Relaxed structures from a DFT study of these cases:
- interstitial O in RhAl (Pm-3m)
- off-center O on Rh's site in RhAl (Pm-3m)
- off-center O on Al's site in RhAl (Pm-3m)

They can include metastable forms and reference structures, such as a clean host or a free molecule. Learned potentials proposed many of the starting structures, and made any amorphous part.

A periodic cell (Al108ORh108), relaxed in r2SCAN:
217
Lattice="8.9369 8.9369 8.9369 -8.9369 8.9369 -8.9369 -8.9369 8.9369 8.9369" pbc="T T T"
Rh -5.952 8.923 -5.944
Al -4.467 7.443 -4.464
Al -10.404 10.426 -4.453
Al -7.47 10.426 -4.453
Al -4.474 10.426 -4.467
Rh -5.957 8.935 -2.971
Rh -2.98 8.939 -2.98
Rh -11.917 11.918 -2.971
Rh -5.957 11.918 -2.971
Rh -2.98 11.914 -2.98
Rh -8.937 11.921 -2.914
Al -4.469 4.473 -1.494
Al -4.468 7.449 -1.487
Al -10.425 10.426 -1.476
Al -7.449 10.426 -1.476
Al -4.471 10.426 -1.489
Al -1.49 10.426 -1.492
Al -10.427 13.409 -1.478
Al -7.446 13.409 -1.478
Al -4.468 13.403 -1.488
Rh -2.985 2.993 -0.014
Rh -5.957 5.957 0.002
Rh -2.98 5.965 -0.002
Rh -5.956 8.936 0.004
Rh -2.981 8.941 -0.001
Rh -11.918 11.916 0.004
Rh -8.937 11.92 0.018
Rh -5.956 11.916 0.004
Rh -2.981 11.912 -0.001
Rh -11.916 14.895 0.002
Rh -8.937 14.901 0.005
Rh -5.957 14.895 0.002
Rh -2.98 14.887 -0.002
O 0 1.489 1.489
Al -4.463 4.47 1.489
Al -1.467 4.484 1.489
Al 1.467 4.484 1.489
Al -7.446 7.445 1.489
Al -4.466 7.448 1.489
Al -1.488 7.461 1.489
Al 1.488 7.461 1.489
Al -10.427 10.426 1.489
Al -7.447 10.426 1.489
Al -4.468 10.426 1.489
Al -1.49 10.426 1.489
Al 1.49 10.426 1.489
Al -10.427 13.408 1.489
Al -7.446 13.408 1.489
Al -4.466 13.405 1.489
Al -1.488 13.391 1.489
Al 1.488 13.391 1.489
Al -13.41 16.383 1.489
Al -10.427 16.386 1.489
Al -7.446 16.386 1.489
Al -4.463 16.383 1.489
Al -1.467 16.369 1.489
Al 1.467 16.369 1.489
Rh -2.985 2.993 2.993
Rh 2.985 2.993 2.993
Rh -5.957 5.957 2.977
Rh -2.98 5.965 2.981
Rh 0 6.023 2.984
Rh 2.98 5.965 2.981
Rh -5.956 8.936 2.975
Rh -2.981 8.941 2.979
Rh 2.981 8.941 2.979
Rh 0 8.954 2.983
Rh -11.918 11.916 2.975
Rh -8.937 11.92 2.961
Rh -5.956 11.916 2.975
Rh -2.981 11.912 2.979
Rh 0 11.898 2.983
Rh 2.981 11.912 2.979
Rh 0 14.829 2.984
Rh -11.916 14.895 2.977
Rh -8.937 14.901 2.974
Rh -5.957 14.895 2.977
Rh -2.98 14.887 2.981
Rh 2.98 14.887 2.981
Rh -11.913 17.872 2.98
Rh -8.937 17.876 2.977
Rh -5.96 17.872 2.98
Rh -2.985 17.86 2.993
Rh 0 3.135 3.135
Rh 0 17.717 3.135
Al -4.469 4.473 4.473
Al -1.49 4.499 4.499
Al 1.49 4.499 4.499
Al 4.469 4.473 4.473
Al -4.468 7.449 4.466
Al -1.491 7.459 4.472
Al 1.491 7.459 4.472
Al -10.425 10.426 4.454
Al -7.449 10.426 4.454
Al -4.471 10.426 4.468
Al -1.49 10.426 4.471
Al 1.49 10.426 4.471
Al -10.427 13.409 4.457
Al -7.446 13.409 4.457
Al -4.468 13.403 4.466
Al -1.491 13.394 4.472
Al 1.491 13.394 4.472
Al -10.427 16.389 4.463
Al -7.446 16.389 4.463
Al -4.469 16.38 4.473
Al -1.49 16.353 4.499
Al 1.49 16.353 4.499
Al -10.427 19.363 4.466
Al -7.446 19.363 4.466
Al -4.463 19.363 4.47
Rh -8.937 11.921 5.893
Rh -8.937 14.913 5.94
Rh -2.981 5.963 5.963
Rh 0 5.976 5.976
Rh 2.981 5.963 5.963
Rh -5.957 8.935 5.95
Rh -2.98 8.939 5.959
Rh 0 8.942 5.964
Rh 2.98 8.939 5.959
Rh -11.917 11.918 5.95
Rh -5.957 11.918 5.95
Rh -2.98 11.914 5.959
Rh 0 11.91 5.964
Rh 2.98 11.914 5.959
Rh -11.918 14.9 5.953
Rh -5.956 14.9 5.953
Rh -2.981 14.89 5.963
Rh 0 14.877 5.976
Rh 2.981 14.89 5.963
Rh -8.937 17.879 5.952
Rh -5.957 17.876 5.957
Rh -2.98 17.872 5.965
Rh 0 17.868 6.023
Rh -8.937 20.847 5.952
Rh -5.957 20.851 5.957
Al -4.467 7.443 7.443
Al 4.467 7.443 7.443
Al -10.404 10.426 7.432
Al -7.47 10.426 7.432
Al -4.474 10.426 7.446
Al -1.49 10.426 7.449
Al 1.49 10.426 7.449
Al 4.474 10.426 7.446
Al -10.427 13.436 7.417
Al -7.447 13.436 7.417
Al -4.467 13.409 7.443
Al -10.427 16.396 7.443
Al -7.446 16.396 7.443
Al -4.468 16.386 7.449
Al -7.446 19.363 7.445
Al -4.466 19.363 7.448
Al -10.427 22.331 7.443
Al -7.446 22.331 7.443
Al -4.468 22.34 7.449
Al -1.491 7.452 7.452
Al 1.491 7.452 7.452
Al -1.491 13.4 7.452
Al 1.491 13.4 7.452
Al -1.491 16.38 7.459
Al 1.491 16.38 7.459
Rh -8.937 12.072 8.78
Rh -5.952 8.923 8.923
Rh -2.977 8.936 8.936
Rh 0 8.939 8.939
Rh 2.977 8.936 8.936
Rh 5.952 8.923 8.923
Rh -5.952 11.93 8.923
Rh -2.977 11.917 8.936
Rh 0 11.914 8.939
Rh 2.977 11.917 8.936
Rh -5.957 14.902 8.935
Rh -2.98 14.894 8.939
Rh 0 14.889 8.942
Rh -8.937 14.96 8.932
Rh -8.937 17.891 8.932
Rh -5.956 17.877 8.936
Rh -2.981 17.873 8.941
Rh -8.937 20.835 8.932
Rh -5.956 20.849 8.936
Rh -8.937 23.766 8.932
Rh -5.957 23.824 8.935
Rh 0 17.869 8.954
Al -7.215 10.426 10.426
Al -4.441 10.426 10.426
Al -1.489 10.426 10.426
Al 1.489 10.426 10.426
Al 4.441 10.426 10.426
Al 7.215 10.426 10.426
Al -4.474 13.407 10.426
Al -1.49 13.403 10.426
Al 1.49 13.403 10.426
Al -4.471 16.385 10.426
Al -1.49 16.382 10.426
Al -4.468 19.363 10.426
Al -4.471 22.342 10.426
Rh -2.977 11.917 11.917
Rh 0 11.914 11.914
Rh 2.977 11.917 11.917
Rh -2.98 14.894 11.914
Rh 0 14.889 11.91
Rh -2.981 17.873 11.912
Rh 0 17.869 11.898
Al -1.491 13.4 13.4
Al 1.491 13.4 13.4
Al -4.468 16.386 13.403
Al -1.491 16.38 13.394
Al 1.491 16.38 13.394
Al -4.466 19.363 13.405
Al -4.468 22.34 13.403
Rh 0 17.868 14.829
Rh -2.981 14.89 14.89
Rh 0 14.877 14.877
Rh 2.981 14.89 14.89
Rh -2.98 17.872 14.887
Al -1.49 16.353 16.353
Al 1.49 16.353 16.353
Rh 0 17.717 17.717

A periodic cell (Al108ORh107), relaxed in r2SCAN:
216
Lattice="8.9369 8.9369 8.9369 -8.9369 8.9369 -8.9369 -8.9369 8.9369 8.9369" pbc="T T T"
Al -7.535 10.323 -7.535
Rh -5.97 8.931 -5.97
Rh -5.969 11.901 -5.969
Al -4.463 4.462 -4.463
Al -4.479 7.45 -4.479
Al -10.414 10.421 -4.475
Al -7.46 10.421 -4.475
Al -4.48 10.422 -4.48
Rh -5.956 5.954 -2.977
Rh -2.982 5.963 -2.982
Rh -5.959 8.936 -2.981
Rh -2.982 8.939 -2.982
Rh -11.913 11.913 -2.982
Rh -8.937 11.917 -2.977
Rh -5.961 11.913 -2.982
Rh -2.982 11.914 -2.982
Rh -2.976 14.894 -2.976
Al -4.458 4.456 -1.485
Al -1.508 4.495 -1.508
Al -4.471 7.45 -1.492
Al -1.491 7.46 -1.491
Al -10.425 10.425 -1.488
Al -7.449 10.425 -1.488
Al -4.471 10.428 -1.492
Al -1.491 10.428 -1.491
Al -13.408 13.408 -1.49
Al -10.426 13.403 -1.491
Al -7.448 13.403 -1.491
Al -4.465 13.408 -1.49
Al -1.488 13.404 -1.488
Al -13.4 16.381 -1.49
Al -10.423 16.381 -1.49
Al -7.451 16.381 -1.49
Al -4.474 16.381 -1.49
Al -1.439 16.42 -1.439
O 0 1.148 0
Rh -2.954 2.962 0
Rh 0 3.264 0
Rh -5.957 5.955 0
Rh -2.987 5.967 0
Rh 0 6.035 0
Rh -5.957 8.936 0
Rh -2.984 8.943 0
Rh 0 8.952 0
Rh -11.915 11.915 0
Rh -8.937 11.916 0
Rh -5.958 11.915 0
Rh -2.982 11.918 0
Rh 0 11.894 0
Rh -11.913 14.889 0
Rh -8.937 14.89 0
Rh -5.96 14.889 0
Rh -2.976 14.895 0
Rh 0 14.857 0
Rh -14.832 17.849 0
Rh -3.041 17.849 0
Rh -11.877 17.871 0
Rh -8.937 17.871 0
Rh -5.997 17.871 0
Al -1.439 16.42 1.439
Al 1.439 16.42 1.439
Al -1.402 19.26 1.402
Al -4.458 4.456 1.485
Al -1.508 4.495 1.508
Al 1.508 4.495 1.508
Al -4.471 7.45 1.492
Al -1.491 7.46 1.491
Al 1.491 7.46 1.491
Al -10.425 10.425 1.488
Al -7.449 10.425 1.488
Al -4.471 10.428 1.492
Al -1.491 10.428 1.491
Al 1.491 10.428 1.491
Al -13.408 13.408 1.49
Al -10.426 13.403 1.491
Al -7.448 13.403 1.491
Al -4.465 13.408 1.49
Al -1.488 13.404 1.488
Al 1.488 13.404 1.488
Al -13.4 16.381 1.49
Al -10.423 16.381 1.49
Al -7.451 16.381 1.49
Al -4.474 16.381 1.49
Rh 0 2.962 2.954
Rh -5.956 5.954 2.977
Rh -2.982 5.963 2.982
Rh 0 5.967 2.987
Rh 2.982 5.963 2.982
Rh -5.959 8.936 2.981
Rh -2.982 8.939 2.982
Rh 0 8.943 2.984
Rh 2.982 8.939 2.982
Rh -11.913 11.913 2.982
Rh -8.937 11.917 2.977
Rh -5.961 11.913 2.982
Rh -2.982 11.914 2.982
Rh 0 11.918 2.982
Rh 2.982 11.914 2.982
Rh -11.914 14.891 2.981
Rh -8.937 14.892 2.98
Rh -5.96 14.891 2.981
Rh -2.976 14.894 2.976
Rh 0 14.895 2.976
Rh 2.976 14.894 2.976
Rh 0 17.849 3.041
Rh -11.918 17.873 2.978
Rh -8.937 17.873 2.98
Rh -5.955 17.873 2.978
Rh -2.967 17.868 2.967
Rh -2.967 20.838 2.967
Al -4.463 4.462 4.463
Al -1.485 4.456 4.458
Al 1.485 4.456 4.458
Al 4.463 4.462 4.463
Al -1.492 7.45 4.471
Al 1.492 7.45 4.471
Al -4.479 7.45 4.479
Al 4.479 7.45 4.479
Al -10.414 10.421 4.475
Al -7.46 10.421 4.475
Al -4.48 10.422 4.48
Al -1.492 10.428 4.471
Al 1.492 10.428 4.471
Al 4.48 10.422 4.48
Al -10.422 13.393 4.479
Al -7.452 13.393 4.479
Al -4.474 13.398 4.474
Al -1.49 13.408 4.465
Al 1.49 13.408 4.465
Al -10.428 16.386 4.466
Al -7.445 16.386 4.466
Al -4.458 16.387 4.458
Al -1.49 16.381 4.474
Al 1.49 16.381 4.474
Al -10.429 19.365 4.466
Al -7.445 19.365 4.466
Al -4.457 19.359 4.457
Rh -8.937 14.904 5.949
Rh -2.977 5.954 5.956
Rh 0 5.955 5.957
Rh 2.977 5.954 5.956
Rh -5.97 8.931 5.97
Rh -2.981 8.936 5.959
Rh 0 8.936 5.957
Rh 2.981 8.936 5.959
Rh 5.97 8.931 5.97
Rh -8.937 11.899 5.983
Rh -5.969 11.901 5.969
Rh -2.982 11.913 5.961
Rh 0 11.915 5.958
Rh 2.982 11.913 5.961
Rh 5.969 11.901 5.969
Rh -5.954 14.9 5.954
Rh -2.981 14.891 5.96
Rh 0 14.889 5.96
Rh -8.937 17.88 5.953
Rh -5.955 17.876 5.955
Rh -2.978 17.873 5.955
Rh 0 17.871 5.997
Rh -8.937 20.854 5.954
Rh -5.955 20.851 5.955
Rh -8.937 23.832 5.961
Rh -5.961 23.831 5.961
Al -1.488 10.425 7.449
Al 1.488 10.425 7.449
Al -7.429 13.432 7.429
Al -1.491 13.403 7.448
Al 1.492 13.403 7.448
Al -7.446 16.397 7.446
Al -4.466 16.386 7.445
Al -7.446 19.365 7.446
Al -4.466 19.365 7.445
Al -7.449 22.341 7.449
Al -7.535 10.323 7.535
Al 7.535 10.323 7.535
Al -4.475 10.421 7.46
Al 4.475 10.421 7.46
Al -4.479 13.393 7.452
Al -1.49 16.381 7.451
Al 1.49 16.381 7.451
Al -7.498 25.357 7.498
Rh -5.983 11.899 8.937
Rh -2.977 11.917 8.937
Rh 0 11.916 8.937
Rh 2.977 11.917 8.937
Rh -5.949 14.904 8.937
Rh -2.98 14.892 8.937
Rh 0 14.89 8.937
Rh -5.953 17.88 8.937
Rh -2.98 17.873 8.937
Rh 0 17.871 8.937
Rh -5.954 20.854 8.937
Rh -5.961 23.832 8.937
Al -4.475 10.421 10.414
Al -1.488 10.425 10.425
Al 1.488 10.425 10.425
Al 4.475 10.421 10.414
Al -4.479 13.393 10.422
Al -1.491 13.403 10.426
Al 1.492 13.403 10.426
Al -4.466 16.386 10.428
Al -1.49 16.381 10.423
Al 1.49 16.381 10.423
Al -4.466 19.365 10.429
Rh -2.982 11.913 11.913
Rh 0 11.915 11.915
Rh 2.982 11.913 11.913
Rh -2.981 14.891 11.914
Rh 0 14.889 11.913
Rh -2.978 17.873 11.918
Rh 0 17.871 11.877
Al -1.49 13.408 13.408
Al 1.49 13.408 13.408
Al -1.49 16.381 13.4
Al 1.49 16.381 13.4
Rh 0 17.849 14.832

A periodic cell (Al107ORh108), relaxed in r2SCAN:
216
Lattice="8.9369 8.9369 8.9369 -8.9369 8.9369 -8.9369 -8.9369 8.9369 8.9369" pbc="T T T"
Al -7.447 7.531 -7.447
Al -10.404 10.406 -7.447
Rh -5.941 8.935 -5.941
Rh -9.021 11.889 -5.873
Rh -5.873 11.889 -5.873
Al -4.474 4.475 -4.474
Al -7.447 7.464 -4.483
Al -4.486 7.465 -4.486
Al -7.447 10.406 -4.491
Al -4.463 10.426 -4.463
Al -10.429 13.387 -4.466
Al -7.447 13.39 -4.461
Al -4.466 13.387 -4.466
Rh -5.959 5.961 -2.982
Rh -2.982 5.959 -2.982
Rh -8.936 8.937 -2.962
Rh -5.959 8.937 -2.962
Rh -2.978 8.936 -2.978
Rh -2.969 11.916 -2.969
Rh -11.919 14.896 -2.976
Rh -8.939 14.894 -2.977
Rh -5.956 14.894 -2.977
Rh -2.976 14.896 -2.976
Rh -8.938 11.913 -2.939
Rh -5.957 11.913 -2.939
Al -1.492 4.45 -1.492
Al -7.447 7.448 -1.489
Al -4.469 7.447 -1.491
Al -1.493 7.446 -1.493
Al -7.447 10.428 -1.482
Al -4.467 10.426 -1.484
Al -1.488 10.426 -1.488
Al -13.411 13.412 -1.484
Al -10.429 13.405 -1.486
Al -7.447 13.401 -1.484
Al -4.465 13.405 -1.486
Al -1.484 13.412 -1.484
Al -7.447 16.381 -1.491
Rh -0.085 2.953 -0.085
Rh -5.959 5.958 0
Rh -2.981 5.957 -0.002
Rh -0.005 5.962 -0.005
Rh -5.957 8.935 0.005
Rh -2.978 8.936 0.001
Rh -0.002 8.94 -0.002
Rh -8.94 11.916 0.012
Rh -5.955 11.916 0.012
Rh -2.975 11.917 0.003
Rh 0.001 11.914 0.001
Rh -11.919 14.898 0.001
Rh -8.937 14.895 0.001
Rh -5.958 14.895 0.001
Rh -2.976 14.898 0.001
Rh 0.005 14.889 0.005
O 1.489 2.86 1.489
Al -1.497 4.453 1.489
Al 1.489 4.612 1.489
Al -7.447 7.446 1.489
Al -4.467 7.444 1.489
Al -1.49 7.444 1.489
Al 1.489 7.466 1.489
Al -7.447 10.426 1.489
Al -4.466 10.426 1.489
Al -1.489 10.427 1.489
Al 1.489 10.428 1.489
Al -13.41 13.41 1.489
Al -10.431 13.408 1.489
Al -7.447 13.405 1.489
Al -4.464 13.408 1.489
Al -1.485 13.41 1.489
Al 1.489 13.412 1.489
Al -13.42 16.401 1.489
Al -10.426 16.385 1.489
Al -7.447 16.383 1.489
Al -4.469 16.385 1.489
Al -1.474 16.401 1.489
Al -13.428 19.343 1.489
Rh -5.959 5.958 2.979
Rh -2.981 5.957 2.981
Rh -0.005 5.962 2.984
Rh 2.984 5.962 2.984
Rh -5.957 8.935 2.973
Rh -2.978 8.936 2.978
Rh -0.002 8.94 2.981
Rh 2.981 8.94 2.981
Rh -8.94 11.916 2.967
Rh -5.955 11.916 2.967
Rh -2.975 11.917 2.976
Rh 0.001 11.914 2.978
Rh 2.978 11.914 2.978
Rh -11.919 14.898 2.978
Rh -8.937 14.895 2.978
Rh -5.958 14.895 2.978
Rh -2.976 14.898 2.978
Rh 0.005 14.889 2.974
Rh 2.974 14.889 2.974
Rh -11.899 17.873 2.978
Rh -8.931 17.872 2.98
Rh -5.963 17.872 2.98
Rh -2.996 17.873 2.978
Rh -0.017 17.872 2.996
Rh -11.876 20.85 2.98
Rh -8.925 20.853 2.982
Rh -5.969 20.853 2.982
Rh -3.019 20.85 2.98
Al -7.447 7.448 4.468
Al -4.469 7.447 4.47
Al -1.493 7.446 4.472
Al 1.489 7.444 4.469
Al 4.472 7.446 4.472
Al -7.447 10.428 4.461
Al -4.467 10.426 4.463
Al -1.488 10.426 4.467
Al 1.489 10.427 4.467
Al 4.467 10.426 4.467
Al -10.429 13.405 4.465
Al -7.447 13.401 4.463
Al -4.465 13.405 4.465
Al -1.484 13.412 4.463
Al 1.489 13.41 4.464
Al -10.428 16.384 4.468
Al -7.447 16.381 4.47
Al -4.467 16.384 4.468
Al -1.472 16.402 4.451
Al -10.421 19.363 4.47
Al -7.447 19.363 4.471
Al -4.473 19.363 4.47
Al -1.495 19.363 4.474
Al -10.423 22.342 4.472
Al -4.472 22.342 4.472
Rh -8.936 8.937 5.941
Rh -5.959 8.937 5.941
Rh -8.938 11.913 5.918
Rh -5.957 11.913 5.918
Rh -2.969 11.916 5.948
Rh 5.948 11.916 5.948
Rh -5.959 5.961 5.961
Rh -2.978 8.936 5.957
Rh 0.001 8.936 5.957
Rh 2.978 8.936 5.957
Rh 5.957 8.936 5.957
Rh 0.003 11.917 5.954
Rh 2.976 11.917 5.954
Rh -8.939 14.894 5.956
Rh -5.956 14.894 5.956
Rh -2.976 14.896 5.955
Rh 0.001 14.898 5.955
Rh -8.936 17.873 5.958
Rh -5.959 17.873 5.958
Rh -2.98 17.873 5.959
Rh -8.934 20.854 5.962
Rh -5.961 20.854 5.962
Rh -2.988 20.853 5.967
Al -1.491 7.447 7.448
Al 4.47 7.447 7.448
Al -4.463 10.426 7.441
Al -1.484 10.426 7.446
Al 1.489 10.426 7.445
Al 4.463 10.426 7.446
Al 7.441 10.426 7.441
Al -7.447 13.39 7.439
Al -4.466 13.387 7.445
Al -1.486 13.405 7.444
Al 1.489 13.408 7.443
Al 4.465 13.405 7.444
Al -7.447 16.381 7.447
Al -4.465 16.383 7.444
Al -1.489 16.384 7.446
Al -7.447 19.363 7.448
Al -4.47 19.363 7.449
Al -7.447 7.464 7.462
Al -4.486 7.465 7.465
Al 7.465 7.465 7.465
Al -7.447 10.406 7.47
Al -1.491 19.363 7.452
Al -7.447 22.347 7.452
Rh -5.941 8.935 8.92
Rh -2.962 8.937 8.938
Rh 0.005 8.935 8.936
Rh 2.973 8.935 8.936
Rh 5.941 8.937 8.938
Rh 8.92 8.935 8.92
Rh -5.873 11.889 8.852
Rh -2.939 11.913 8.936
Rh 0.012 11.916 8.934
Rh 2.967 11.916 8.934
Rh 5.918 11.913 8.936
Rh -5.953 14.899 8.932
Rh -2.977 14.894 8.935
Rh 0.001 14.895 8.937
Rh -5.956 17.876 8.935
Rh -2.98 17.873 8.938
Rh -0.001 17.872 8.942
Rh -5.959 20.851 8.938
Rh -2.983 20.854 8.94
Rh -5.963 23.826 8.942
Al -1.482 10.428 10.426
Al 1.489 10.426 10.426
Al 4.461 10.428 10.426
Al -4.461 13.39 10.426
Al -1.484 13.401 10.426
Al 1.489 13.405 10.426
Al 4.463 13.401 10.426
Al -4.468 16.381 10.426
Al -1.491 16.381 10.426
Al -4.469 19.363 10.426
Al -1.492 19.363 10.426
Rh -2.977 14.894 11.918
Rh 0.001 14.895 11.916
Rh -2.98 17.873 11.915
Rh -0.001 17.872 11.91
Rh -2.983 20.854 11.913
Al 1.489 13.408 13.41
Al -1.489 16.384 13.407
Al -1.491 19.363 13.4
Rh 0.001 14.898 14.898
